Relaxed crystal structures

RaBaPb2 (Amm2), relaxed in r2SCAN:
{"group": "Amm2", "cell": {"a": 4.923, "b": 5.452, "c": 12.967}, "sites": [["Ba", "2a", 0, 0, 0.134], ["Ra", "2b", 0.5, 0, 0.869], ["Pb", "2a", 0, 0, 0.4296], ["Pb", "2b", 0.5, 0, 0.582]]}

Ba2TlBi (Amm2), relaxed in r2SCAN:
{"group": "Amm2", "cell": {"a": 4.947, "b": 5.278, "c": 12.766}, "sites": [["Ba", "2a", 0, 0, 0.132], ["Ba", "2b", 0.5, 0, 0.8666], ["Tl", "2a", 0, 0, 0.4139], ["Bi", "2b", 0.5, 0, 0.5771]]}

Ba2Bi (R-3m), relaxed in r2SCAN:
{"group": "R-3m", "cell": {"a": 5.163, "c": 23.351}, "sites": [["Bi", "3a", 0, 0, 0], ["Ba", "6c", 0, 0, 0.2553]]}
